Relaxed structures: Fd-3m PrMg2(111) on P6322 CaTa4O11(11-20)

4 cells of PrMg2(111) on 1 of CaTa4O11(11-20), with [1-21] along [1-100]; the film is strained by +0.9% and −0.1% in the plane and −0.3% along its normal. The learned potential PET-MAD placed the film on the substrate, for up to three pairs of terminations. DFT then relaxed up to 6 Å on each side of the interface, with the rest of the substrate held and the rest of the film rigid, and the same atoms of each slab alone.

The interface (12 Ca, 48 Mg, 132 O, 24 Pr and 48 Ta atoms), relaxed in r2SCAN+rVV10:
264
Lattice="10.7429 0 0 0 12.2757 0 0 0 46.08" pbc="T T F"
O 4.411 1.654 6.723
O 6.337 10.621 6.728
O 9.409 5.312 6.845
O 1.32 6.941 6.84
Ta 5.375 -0.001 7.276
O 6.992 0.91 7.644
O 3.749 11.377 7.656
Ta 3.685 3.005 7.947
Ca 7.361 3.242 7.889
O 6.97 5.642 7.86
O 3.769 6.638 7.869
Ca 3.389 9.039 7.9
Ta 7.066 9.264 7.945
O 2.285 4.222 7.971
O 8.464 8.045 7.961
O 5.163 4.028 8.255
O 5.585 8.247 8.261
Ta 8.939 5.995 8.369
Ta 1.804 6.277 8.366
O 9.233 0.004 8.57
O 1.512 12.274 8.573
Ta 5.373 6.138 8.819
O 0.001 6.135 9.16
O 5.378 12.271 9.216
O 8.783 4.226 9.267
O 1.95 8.054 9.259
O 3.383 1.999 9.433
O 7.375 10.27 9.428
Ta -0.001 -0.001 9.742
Ta 7.479 0.179 9.667
Ta 3.265 12.1 9.667
O 7.626 2.018 9.883
O 3.116 10.26 9.886
O 10.436 1.911 10.193
O 4.226 5.542 10.203
O 6.528 6.726 10.201
O 0.307 10.365 10.191
O 1.796 5.721 10.734
O 8.953 6.561 10.737
O 1.792 0.446 10.833
O 8.951 11.832 10.832
Ta 9.021 3.133 10.882
Ta 1.722 9.14 10.88
Ca 1.727 3.035 10.978
Ca 9.018 9.238 10.983
O 6.713 0.038 11.524
O 10.499 4.184 11.518
O 0.245 8.094 11.521
O 4.034 12.24 11.525
Ta 0.004 6.138 11.599
O 7.66 4.26 11.762
O 3.085 8.014 11.757
Ta 3.416 6.071 11.909
Ta 7.337 6.202 11.911
O 5.371 6.138 12.343
O 0 0 12.373
O 8.717 1.916 12.401
O 3.262 4.186 12.36
O 7.478 8.091 12.358
O 2.026 10.359 12.401
Ta 1.932 0 12.793
Ta 8.811 0 12.793
O 2.318 1.916 12.908
O 8.425 10.359 12.908
Ta 5.371 0 13.038
O 1.33 6.138 13.14
O 9.413 6.138 13.14
O 5.079 1.916 13.315
O 5.664 10.359 13.315
O 7.162 0.428 13.908
Ta 3.581 3.069 13.908
Ca 7.162 3.069 13.908
O 7.162 5.71 13.908
O 3.581 6.566 13.908
Ca 3.581 9.207 13.908
Ta 7.162 9.207 13.908
O 3.581 11.848 13.908
O 5.079 4.222 14.501
O 5.664 8.054 14.501
O 1.33 0 14.676
O 9.413 0 14.676
Ta 5.371 6.138 14.778
O 2.318 4.222 14.909
O 8.425 8.054 14.909
Ta 1.932 6.138 15.024
Ta 8.811 6.138 15.024
O 8.717 4.222 15.416
O 0 6.138 15.444
O 2.026 8.054 15.416
O 5.371 0 15.474
O 3.346 1.916 15.502
O 7.397 10.359 15.502
Ta 3.439 0 15.894
Ta 7.303 0 15.894
O 7.69 1.916 16.009
O 3.053 10.359 16.009
Ta 0 0 16.139
O 4.041 6.138 16.242
O 6.702 6.138 16.242
O 10.45 1.916 16.416
O 0.293 10.359 16.416
O 1.79 0.428 17.009
Ca 1.79 3.069 17.009
Ta 8.952 3.069 17.009
O 1.79 5.71 17.009
O 8.952 6.566 17.009
Ta 1.79 9.207 17.009
Ca 8.952 9.207 17.009
O 8.952 11.848 17.009
O 10.45 4.222 17.603
O 0.293 8.054 17.603
O 4.041 0 17.777
O 6.702 0 17.777
Ta 0 6.138 17.88
O 7.69 4.222 18.01
O 3.053 8.054 18.01
Ta 3.439 6.138 18.125
Ta 7.303 6.138 18.125
O 3.346 4.222 18.517
O 5.371 6.138 18.545
O 7.397 8.054 18.517
O 0 0 18.575
O 8.717 1.916 18.603
O 2.026 10.359 18.603
Ta 1.932 0 18.995
Ta 8.811 0 18.995
O 2.318 1.916 19.11
O 8.425 10.359 19.11
Ta 5.371 0 19.241
O 1.33 6.138 19.343
O 9.413 6.138 19.343
O 5.079 1.916 19.517
O 5.664 10.359 19.517
Ca 7.132 3.067 20.027
O 7.14 0.383 20.135
Ta 3.571 3.076 20.12
O 7.196 5.687 20.095
O 3.59 6.548 20.127
Ca 3.595 9.198 20.14
Ta 7.142 9.219 20.099
O 3.619 11.886 20.19
O 5.093 4.197 20.672
O 5.706 8.034 20.741
O 1.233 12.207 20.78
O 9.375 12.256 20.901
Ta 5.407 6.102 21.013
O 2.322 4.225 21.144
O 8.489 8.086 21.094
Ta 1.918 6.148 21.222
Ta 8.794 6.213 21.24
O 8.979 4.185 21.385
O 0.002 6.267 21.639
O 3.354 1.885 21.704
O 2.165 8.032 21.725
O 7.381 10.328 21.714
O 5.501 12.272 21.952
O 7.765 1.927 22.11
Ta 7.469 12.25 22.137
Ta 3.632 0.018 22.238
Ta 0.111 12.085 22.287
O 6.93 5.971 22.375
O 3.276 10.37 22.382
O 4.206 6.089 22.474
O 0.513 10.273 22.689
O 10.421 1.709 22.855
Ta 9.076 3.117 22.891
Ca 9.117 9.199 23.109
O 1.823 0.343 23.186
Ca 1.776 2.898 23.242
O 1.815 5.709 23.235
O 9.096 11.596 23.159
O 8.999 6.665 23.357
Ta 2.165 9.075 23.407
O 10.532 4.196 23.783
O 7.094 0.262 24.096
Ta 0.058 6.189 24.066
O 0.525 8.126 24.094
O 3.999 0.331 24.167
O 7.957 3.946 24.179
Ta 3.502 5.646 24.306
O 3.356 7.891 24.29
Ta 7.384 5.944 24.436
O 3.305 3.859 24.709
O 5.486 5.627 24.778
O 2.231 10.284 25.02
O 0.108 11.945 25.146
Ta 8.803 12.119 25.12
Ta 2.237 0.026 25.171
O 8.7 10.095 25.262
O 7.295 7.538 25.43
O 1.668 1.799 25.622
Pr 5.515 0.693 25.881
O 9.145 1.583 25.866
Pr 9.581 3.969 26.18
Pr 4.955 7.59 26.161
Pr 0.09 9.811 26.246
Mg 1.425 6.528 26.74
Mg 7.231 10.211 26.731
Mg 0.237 0.971 26.823
Mg 6.273 4.239 26.821
Pr 2.808 3.451 27.012
Pr 8.498 6.994 27.461
Pr 3.263 10.391 27.604
Pr 8.206 0.971 28.117
Mg 3.072 7.091 29.216
Mg 2.992 0.899 29.323
Mg 5.519 2.53 29.281
Mg 0.382 5.425 29.336
Mg 0.379 11.61 29.318
Mg 0.262 2.427 29.432
Mg 5.679 5.608 29.354
Mg 0.446 8.499 29.375
Mg 5.814 8.634 29.364
Mg 8.51 10.024 29.422
Mg 8.319 4.064 29.456
Mg 5.727 11.636 29.469
Pr 3.007 4.013 31.214
Pr 3.021 10.092 31.239
Pr 8.411 7.054 31.314
Pr 8.392 0.925 31.406
Mg 4.821 0.922 31.864
Mg 10.193 3.991 31.864
Mg 4.821 7.06 31.864
Mg 10.193 10.129 31.864
Pr 1.249 0.918 32.492
Pr 6.62 3.987 32.492
Pr 1.249 7.056 32.492
Pr 6.62 10.125 32.492
Mg 6.612 0.916 34.363
Mg 3.93 2.454 34.369
Mg 9.3 2.454 34.365
Mg 1.24 3.985 34.363
Mg 3.928 5.523 34.365
Mg 9.301 5.523 34.369
Mg 6.612 7.054 34.363
Mg 3.93 8.592 34.369
Mg 9.3 8.592 34.365
Mg 1.24 10.123 34.363
Mg 3.928 11.661 34.365
Mg 9.301 11.661 34.369
Pr 1.23 0.922 36.298
Pr 6.601 3.99 36.298
Pr 1.23 7.059 36.298
Pr 6.601 10.128 36.298
Mg 8.403 0.918 36.848
Mg 3.031 3.987 36.848
Mg 8.403 7.056 36.848
Mg 3.031 10.125 36.848
Pr 4.822 0.914 37.507
Pr 10.194 3.983 37.507
Pr 4.822 7.051 37.507
Pr 10.194 10.12 37.507
Mg 10.184 0.918 39.308
Mg 7.505 2.441 39.303
Mg 2.144 2.454 39.3
Mg 4.812 3.987 39.308
Mg 2.134 5.51 39.303
Mg 7.516 5.523 39.3
Mg 10.184 7.056 39.308
Mg 2.144 8.592 39.3
Mg 7.505 8.579 39.303
Mg 4.812 10.125 39.308
Mg 2.134 11.648 39.303
Mg 7.516 11.661 39.3

The strained slab of Fd-3m PrMg2(111) alone (48 Mg and 24 Pr atoms), relaxed in r2SCAN+rVV10:
72
Lattice="10.7429 0 0 0 12.2757 0 0 0 25.92" pbc="T T F"
Pr 4.884 0.806 6.526
Pr 10.251 3.871 6.526
Pr 4.876 6.942 6.526
Pr 10.249 10.004 6.526
Mg 1.288 0.8 6.85
Mg 6.66 3.872 6.851
Mg 1.287 6.938 6.851
Mg 6.659 10.008 6.851
Pr 8.449 0.801 7.634
Pr 3.082 3.866 7.634
Pr 8.454 6.938 7.634
Pr 3.082 10.004 7.638
Mg 3.079 0.801 9.443
Mg 0.396 2.333 9.447
Mg 5.768 2.337 9.447
Mg 8.45 3.87 9.444
Mg 0.396 5.405 9.447
Mg 5.768 5.404 9.447
Mg 3.078 6.938 9.444
Mg 0.396 8.472 9.448
Mg 5.767 8.474 9.447
Mg 8.45 10.007 9.444
Mg 0.396 11.543 9.446
Mg 5.768 11.541 9.447
Pr 8.444 0.801 11.355
Pr 3.072 3.869 11.353
Pr 8.444 6.939 11.354
Pr 3.072 10.006 11.351
Mg 4.87 0.802 11.968
Mg 10.242 3.871 11.968
Mg 4.87 6.94 11.968
Mg 10.242 10.009 11.968
Pr 1.298 0.798 12.595
Pr 6.67 3.867 12.595
Pr 1.298 6.936 12.595
Pr 6.67 10.005 12.595
Mg 6.66 0.796 14.466
Mg 3.979 2.334 14.472
Mg 9.349 2.334 14.468
Mg 1.289 3.865 14.466
Mg 3.977 5.403 14.468
Mg 9.35 5.403 14.472
Mg 6.66 6.934 14.466
Mg 3.979 8.472 14.472
Mg 9.349 8.472 14.468
Mg 1.289 10.003 14.466
Mg 3.977 11.541 14.468
Mg 9.35 11.541 14.472
Pr 1.279 0.802 16.401
Pr 6.65 3.871 16.401
Pr 1.279 6.939 16.401
Pr 6.65 10.008 16.401
Mg 8.452 0.798 16.951
Mg 3.08 3.867 16.951
Mg 8.452 6.936 16.951
Mg 3.08 10.005 16.951
Pr 4.872 0.794 17.611
Pr 10.243 3.863 17.611
Pr 4.872 6.932 17.611
Pr 10.243 10.001 17.611
Mg 10.233 0.798 19.411
Mg 2.193 2.334 19.404
Mg 7.554 2.321 19.406
Mg 4.861 3.867 19.411
Mg 2.183 5.39 19.406
Mg 7.564 5.403 19.404
Mg 10.233 6.936 19.411
Mg 2.193 8.472 19.404
Mg 7.554 8.459 19.406
Mg 4.861 10.005 19.411
Mg 2.183 11.528 19.406
Mg 7.564 11.541 19.404

The interface (12 Ca, 48 Mg, 132 O, 24 Pr and 48 Ta atoms), relaxed in r2SCAN+rVV10:
264
Lattice="10.7429 0 0 0 12.2757 0 0 0 48" pbc="T T F"
O 1.983 4.769 7.428
O 8.697 7.563 7.489
O 2.785 1.218 8.069
O 7.842 10.995 8.129
O 8.667 4.186 8.403
O 1.931 8.107 8.421
Ta 1.929 6.174 8.549
O 5.326 0.01 8.596
Ta 8.698 6.116 8.555
Ca 1.54 2.941 8.746
O 10.681 6.133 8.856
Ca 9.132 9.335 8.875
O 7.667 1.763 9.014
O 2.982 10.507 9.038
O 10.337 1.727 9.137
Ta 7.121 0.006 9.189
O 0.325 10.58 9.174
Ta 3.526 12.258 9.184
O 6.87 6.218 9.289
O 3.664 6.14 9.415
Ta 10.719 0.029 9.851
Ta 8.74 3.124 10.048
Ta 1.848 9.158 10.066
O 1.789 0.527 10.268
O 1.652 5.329 10.308
O 8.907 11.811 10.27
O 8.924 6.783 10.374
O 10.189 4.198 10.695
O 0.397 8.047 10.676
O 7.52 4.226 11.039
O 4.022 0.112 11.092
Ta 10.678 6.1 11.114
O 3.058 8.116 11.104
O 6.646 12.14 11.077
Ta 7.062 6.22 11.186
Ta 3.285 6.057 11.318
O 8.643 1.877 11.633
O 5.243 6.164 11.573
O 1.964 10.438 11.639
O 7.225 8.051 11.748
O 10.72 0.056 11.836
O 3.452 4.225 11.787
Ta 2.003 0.028 12.258
Ta 8.716 12.262 12.263
O 2.342 1.89 12.415
O 8.379 10.402 12.393
O 1.395 6.212 12.503
Ta 5.355 12.267 12.558
O 9.559 6.038 12.656
O 5.101 1.914 12.805
O 5.634 10.356 12.819
Ta 3.578 3.072 13.327
Ca 7.159 3.143 13.301
O 7.147 5.731 13.264
O 3.589 6.582 13.322
Ca 3.574 9.15 13.306
Ta 7.166 9.179 13.313
O 7.152 0.492 13.357
O 3.57 11.773 13.359
O 5.079 4.222 13.938
O 5.664 8.054 13.938
O 1.33 0 14.113
O 9.413 0 14.113
Ta 5.371 6.138 14.215
O 2.318 4.222 14.346
O 8.425 8.054 14.346
Ta 1.932 6.138 14.461
Ta 8.811 6.138 14.461
O 5.371 0 14.911
O 3.346 1.916 14.939
O 8.717 4.222 14.853
O 0 6.138 14.881
O 2.026 8.054 14.853
O 7.397 10.359 14.939
Ta 3.439 0 15.331
Ta 7.303 0 15.331
O 7.69 1.916 15.446
O 3.053 10.359 15.446
Ta 0 0 15.576
O 4.041 6.138 15.678
O 6.702 6.138 15.678
O 10.45 1.916 15.853
O 0.293 10.359 15.853
O 1.79 0.428 16.446
Ca 1.79 3.069 16.446
Ta 8.952 3.069 16.446
O 1.79 5.71 16.446
O 8.952 6.566 16.446
Ta 1.79 9.207 16.446
Ca 8.952 9.207 16.446
O 8.952 11.848 16.446
O 10.45 4.222 17.04
O 0.293 8.054 17.04
O 4.041 0 17.214
O 6.702 0 17.214
Ta 0 6.138 17.317
O 7.69 4.222 17.447
O 3.053 8.054 17.447
Ta 3.439 6.138 17.562
Ta 7.303 6.138 17.562
O 0 0 18.012
O 8.717 1.916 18.04
O 3.346 4.222 17.954
O 5.371 6.138 17.982
O 7.397 8.054 17.954
O 2.026 10.359 18.04
Ta 1.932 0 18.432
Ta 8.811 0 18.432
O 2.318 1.916 18.547
O 8.425 10.359 18.547
Ta 5.371 0 18.677
O 1.33 6.138 18.78
O 9.413 6.138 18.78
O 5.079 1.916 18.954
O 5.664 10.359 18.954
O 7.162 0.428 19.548
Ta 3.581 3.069 19.548
Ca 7.162 3.069 19.548
O 7.162 5.71 19.548
O 3.581 6.566 19.548
Ca 3.581 9.207 19.548
Ta 7.162 9.207 19.548
O 3.581 11.848 19.548
O 5.079 4.222 20.141
O 5.664 8.054 20.141
O 1.33 0 20.316
O 9.413 0 20.316
Ta 5.371 6.138 20.418
O 2.318 4.222 20.548
O 8.425 8.054 20.548
Ta 1.932 6.138 20.663
Ta 8.811 6.138 20.663
O 8.753 4.181 20.965
O 10.733 6.075 20.974
O 1.976 8.047 21.027
O 3.325 1.899 21.141
O 7.394 10.345 21.149
O 5.345 12.271 21.166
Ta 3.384 12.236 21.512
O 3.007 10.32 21.618
Ta 7.253 12.237 21.571
O 7.672 1.89 21.686
Ta 10.729 0.012 21.822
O 3.986 6.088 21.851
O 6.687 6.163 21.883
O 10.478 1.968 21.964
O 0.222 10.338 22.005
Ta 8.961 3.086 22.522
Ca 1.758 3.175 22.48
O 8.956 6.524 22.632
Ta 1.687 9.195 22.613
Ca 8.956 9.168 22.602
O 1.797 0.323 22.66
O 1.715 5.726 22.695
O 8.936 11.855 22.656
O 0.239 8.026 23.272
O 3.986 12.077 23.446
O 10.453 4.108 23.474
O 7.64 4.223 23.477
O 6.715 12.104 23.481
O 3.004 8.005 23.576
Ta 3.448 6.102 23.725
Ta 10.701 6.128 23.74
Ta 7.334 6.122 23.794
O 5.333 6.134 24.125
O 7.372 8.079 24.094
O 10.687 0.186 24.176
O 8.766 2.011 24.217
O 3.21 4.25 24.183
O 1.924 10.297 24.219
O 5.191 2.061 24.332
O 2.053 2.033 24.505
Ta 8.649 -0.001 24.619
Ta 2.201 12.229 24.67
O 8.531 10.351 24.844
O 9.131 6.095 24.935
Ta 5.205 0.143 24.979
Ta 3.727 2.709 25.339
Ca 6.965 3.096 25.299
O 0.982 6.17 25.256
Ca 3.584 9.113 25.402
Pr 10.734 2.264 25.511
O 7.049 0.778 25.643
Ta 7.168 9.21 25.648
O 6.942 5.515 25.78
O 3.487 6.618 25.783
O 3.71 11.328 25.805
O 5.667 8.056 26.245
O 6.107 10.725 26.152
O 4.877 4.044 26.269
O 9.389 0.26 26.436
O 1.495 0.229 26.452
Ta 5.206 6.053 26.509
Pr 8.594 6.015 27.242
Mg 3.382 0.307 27.433
Pr 1.906 6.475 27.431
Pr 7.285 12.266 27.775
Mg 9.014 9.109 28.084
Mg 1.709 3.111 28.232
Pr 0.117 12.132 28.326
Mg 9.054 2.956 28.368
Pr 5.098 3.029 28.47
Pr 5.534 9.033 28.506
Pr 10.675 5.755 29.56
Mg 5.367 6.035 29.674
Mg 2.763 10.588 30.327
Mg 2.701 1.332 30.548
Mg 0.097 9.034 30.462
Mg 8.028 7.548 30.62
Mg 2.842 7.56 30.617
Mg 8.104 10.579 30.602
Mg 5.329 12.145 30.562
Mg 8.036 1.385 30.712
Mg 7.88 4.411 30.669
Mg 2.799 4.48 30.653
Mg 10.741 2.719 30.774
Pr 5.379 9.108 32.402
Pr 0.005 12.029 32.442
Pr 5.356 2.862 32.487
Pr 0.048 6.076 32.676
Mg 1.8 2.937 33.085
Mg 7.171 6.006 33.085
Mg 1.8 9.075 33.085
Mg 7.171 12.143 33.085
Pr 8.97 2.933 33.713
Pr 3.599 6.002 33.713
Pr 8.97 9.071 33.713
Pr 3.599 12.14 33.713
Mg 0.907 1.4 35.585
Mg 6.28 1.4 35.589
Mg 3.59 2.931 35.583
Mg 0.908 4.469 35.589
Mg 6.278 4.469 35.585
Mg 8.961 6 35.583
Mg 0.907 7.538 35.585
Mg 6.28 7.538 35.589
Mg 3.59 9.069 35.583
Mg 0.908 10.607 35.589
Mg 6.278 10.607 35.585
Mg 8.961 12.138 35.583
Pr 8.951 2.936 37.519
Pr 3.579 6.005 37.519
Pr 8.951 9.074 37.519
Pr 3.579 12.143 37.519
Mg 5.381 2.933 38.068
Mg 0.01 6.002 38.068
Mg 5.381 9.071 38.068
Mg 0.01 12.14 38.068
Pr 1.801 2.928 38.728
Pr 7.172 5.997 38.728
Pr 1.801 9.066 38.728
Pr 7.172 12.135 38.728
Mg 4.494 1.4 40.521
Mg 9.855 1.387 40.523
Mg 7.162 2.933 40.529
Mg 4.483 4.456 40.523
Mg 9.865 4.469 40.521
Mg 1.791 6.002 40.529
Mg 4.494 7.538 40.521
Mg 9.855 7.525 40.523
Mg 7.162 9.071 40.529
Mg 4.483 10.594 40.523
Mg 9.865 10.607 40.521
Mg 1.791 12.14 40.529

The interface (12 Ca, 48 Mg, 132 O, 24 Pr and 48 Ta atoms), relaxed in r2SCAN+rVV10:
264
Lattice="10.7429 0 0 0 12.2757 0 0 0 46.08" pbc="T T F"
O 5.37 0.006 6.739
O 3.036 1.627 6.831
O 7.697 10.645 6.837
O 7.832 1.821 7.302
O 2.901 10.46 7.293
Ta 3.602 0.031 7.437
Ta 7.137 12.245 7.438
O 10.485 1.807 7.558
O 0.252 10.463 7.558
O 4.649 6.042 7.929
O 6.097 6.24 7.93
Ta 10.742 12.272 8.067
Ca 1.851 3.229 8.297
Ca 8.885 9.044 8.3
O 1.816 5.648 8.362
O 8.926 6.63 8.361
O 1.81 0.277 8.511
Ta 8.912 2.917 8.517
Ta 1.831 9.356 8.514
O 8.928 11.999 8.515
O 10.365 4.225 8.67
O 0.378 8.052 8.672
O 7.659 4.176 9.141
O 3.086 8.096 9.134
Ta 0.002 6.137 9.249
O 4.067 0.08 9.279
O 6.657 12.199 9.272
Ta 3.465 6.107 9.468
Ta 7.286 6.167 9.467
O 3.392 4.188 9.935
O 7.35 8.088 9.936
O 8.831 1.957 10.082
O 1.916 10.316 10.08
O 0.001 12.274 10.051
O 5.372 6.136 10.225
Ta 2.008 0.11 10.516
O 2.268 1.956 10.503
O 8.469 10.322 10.506
Ta 8.736 12.165 10.519
O 9.465 6.08 10.734
O 1.272 6.192 10.738
Ta 5.371 0 10.801
O 5.07 1.913 10.976
O 5.671 10.361 10.977
O 7.167 0.5 11.535
O 7.213 5.664 11.483
O 3.528 6.615 11.48
O 3.574 11.776 11.537
Ta 3.614 3.138 11.571
Ca 7.158 3.138 11.643
Ca 3.582 9.139 11.644
Ta 7.125 9.136 11.571
O 5.093 4.186 12.213
O 5.646 8.091 12.215
O 1.324 0.019 12.285
O 9.418 12.26 12.287
Ta 5.371 6.138 12.401
O 2.318 4.222 12.532
O 8.425 8.054 12.532
Ta 1.932 6.138 12.647
Ta 8.811 6.138 12.647
O 8.717 4.222 13.039
O 2.026 8.054 13.039
O 5.371 0 13.097
O 3.346 1.916 13.125
O 0 6.138 13.067
O 7.397 10.359 13.125
Ta 3.439 0 13.517
Ta 7.303 0 13.517
O 7.69 1.916 13.632
O 3.053 10.359 13.632
Ta 0 0 13.762
O 4.041 6.138 13.864
O 6.702 6.138 13.864
O 10.45 1.916 14.039
O 0.293 10.359 14.039
O 1.79 0.428 14.632
Ca 1.79 3.069 14.632
Ta 8.952 3.069 14.632
O 1.79 5.71 14.632
O 8.952 6.566 14.632
Ta 1.79 9.207 14.632
Ca 8.952 9.207 14.632
O 8.952 11.848 14.632
O 10.45 4.222 15.226
O 0.293 8.054 15.226
O 4.041 0 15.4
O 6.702 0 15.4
Ta 0 6.138 15.503
O 7.69 4.222 15.633
O 3.053 8.054 15.633
Ta 3.439 6.138 15.748
Ta 7.303 6.138 15.748
O 3.346 4.222 16.14
O 7.397 8.054 16.14
O 0 0 16.198
O 8.717 1.916 16.226
O 5.371 6.138 16.168
O 2.026 10.359 16.226
Ta 1.932 0 16.618
Ta 8.811 0 16.618
O 2.318 1.916 16.733
O 8.425 10.359 16.733
Ta 5.371 0 16.863
O 1.33 6.138 16.966
O 9.413 6.138 16.966
O 5.079 1.916 17.14
O 5.664 10.359 17.14
O 7.162 0.428 17.734
Ta 3.581 3.069 17.734
Ca 7.162 3.069 17.734
O 7.162 5.71 17.734
O 3.581 6.566 17.734
Ca 3.581 9.207 17.734
Ta 7.162 9.207 17.734
O 3.581 11.848 17.734
O 5.079 4.222 18.327
O 5.664 8.054 18.327
O 1.33 0 18.502
O 9.413 0 18.502
Ta 5.371 6.138 18.604
O 2.318 4.222 18.734
O 8.425 8.054 18.734
Ta 1.932 6.138 18.849
Ta 8.811 6.138 18.849
O 8.717 4.222 19.241
O 2.026 8.054 19.241
O 5.371 0 19.299
O 3.346 1.916 19.327
O 0 6.138 19.269
O 7.397 10.359 19.327
Ta 3.439 0 19.719
Ta 7.303 0 19.719
O 7.702 1.905 19.825
O 3.068 10.362 19.849
O 4.017 6.088 20.035
O 6.708 6.179 20.046
Ta 0.003 12.252 19.963
O 0.258 10.341 20.23
O 10.461 1.876 20.298
Ca 1.753 2.983 20.842
Ta 8.958 3.092 20.822
O 1.776 5.65 20.781
O 8.944 6.613 20.779
Ta 1.773 9.193 20.813
O 1.746 0.303 20.946
Ca 8.928 9.228 20.868
O 8.979 11.894 20.944
O 10.458 4.207 21.406
O 0.268 8.079 21.412
O 4.113 0.113 21.563
Ta 10.734 6.145 21.632
O 6.758 0.037 21.664
O 7.665 4.227 21.74
O 3.055 7.999 21.721
Ta 3.394 6.036 21.903
Ta 7.314 6.224 21.936
O 5.363 6.016 22.28
O 3.186 4.152 22.421
O 7.407 8.074 22.39
O 8.727 1.994 22.475
O 1.997 10.268 22.472
O 10.664 12.04 22.863
Ta 8.563 0.143 22.988
O 1.348 6.18 23.044
O 9.346 6.164 23.016
Ta 1.806 12.115 23.125
Ta 5.258 12.236 23.07
O 2.024 1.767 23.156
O 5.78 10.373 23.285
O 8.53 10.426 23.335
Ca 3.785 9.174 23.55
Ca 6.947 3.111 23.607
O 4.681 1.806 23.761
O 3.605 6.614 23.819
O 7.155 5.552 23.907
O 6.873 0.676 24.028
Ta 3.147 3.05 24.119
O 3.647 11.606 24.072
Ta 7.129 9.208 24.181
O 5.677 7.944 24.457
Ta 5.333 5.98 24.567
O 4.789 4.134 24.695
O 9.196 0.366 24.844
Ta 1.953 6.552 24.936
Ta 8.861 5.991 24.95
O 8.508 8.018 24.963
O 2.198 4.545 25.058
Pr 10.171 10.57 25.126
O 1.383 11.872 25.062
O 10.736 6.417 25.343
O 2.37 8.395 25.43
O 8.78 4.143 25.552
Pr 5.251 1.485 26.192
Mg 1.525 1.335 26.297
Pr 0.248 4.337 26.595
Pr 3.131 10.972 26.715
Pr 8.727 1.54 26.809
Pr 4.861 7.987 26.797
Mg 6.754 10.748 26.794
Mg 7.146 4.765 26.981
Pr 3.664 4.619 27.14
Mg 1.475 8.064 27.265
Pr 8.647 7.968 27.453
Mg 0.595 0.167 29.08
Mg 3.308 1.606 29.12
Mg 8.685 10.971 29.217
Mg 5.986 0.103 29.263
Mg 6.079 3.139 29.299
Mg 8.776 4.735 29.432
Mg 0.589 9.447 29.448
Mg 0.683 3.101 29.533
Mg 0.679 6.228 29.458
Mg 6.041 6.242 29.491
Mg 6.036 9.377 29.521
Mg 3.259 7.823 29.623
Pr 3.322 10.932 31.149
Pr 8.689 1.656 31.158
Pr 3.325 4.663 31.191
Pr 8.71 7.825 31.255
Mg 5.093 1.664 31.883
Mg 10.465 4.733 31.883
Mg 5.093 7.802 31.883
Mg 10.465 10.87 31.883
Pr 1.521 1.66 32.511
Pr 6.893 4.729 32.511
Pr 1.521 7.798 32.511
Pr 6.893 10.867 32.511
Mg 4.2 0.127 34.383
Mg 9.573 0.127 34.387
Mg 6.883 1.658 34.381
Mg 4.202 3.196 34.387
Mg 9.572 3.196 34.383
Mg 1.512 4.727 34.381
Mg 4.2 6.265 34.383
Mg 9.573 6.265 34.387
Mg 6.883 7.796 34.381
Mg 4.202 9.334 34.387
Mg 9.572 9.334 34.383
Mg 1.512 10.865 34.381
Pr 1.502 1.663 36.317
Pr 6.873 4.732 36.317
Pr 1.502 7.801 36.317
Pr 6.873 10.87 36.317
Mg 8.675 1.66 36.866
Mg 3.304 4.729 36.866
Mg 8.675 7.798 36.866
Mg 3.304 10.867 36.866
Pr 5.095 1.655 37.526
Pr 10.466 4.724 37.526
Pr 5.095 7.793 37.526
Pr 10.466 10.862 37.526
Mg 2.406 0.114 39.321
Mg 7.788 0.127 39.319
Mg 10.456 1.66 39.326
Mg 2.416 3.196 39.319
Mg 7.777 3.183 39.321
Mg 5.084 4.729 39.326
Mg 2.406 6.252 39.321
Mg 7.788 6.265 39.319
Mg 10.456 7.798 39.326
Mg 2.416 9.334 39.319
Mg 7.777 9.321 39.321
Mg 5.084 10.867 39.326
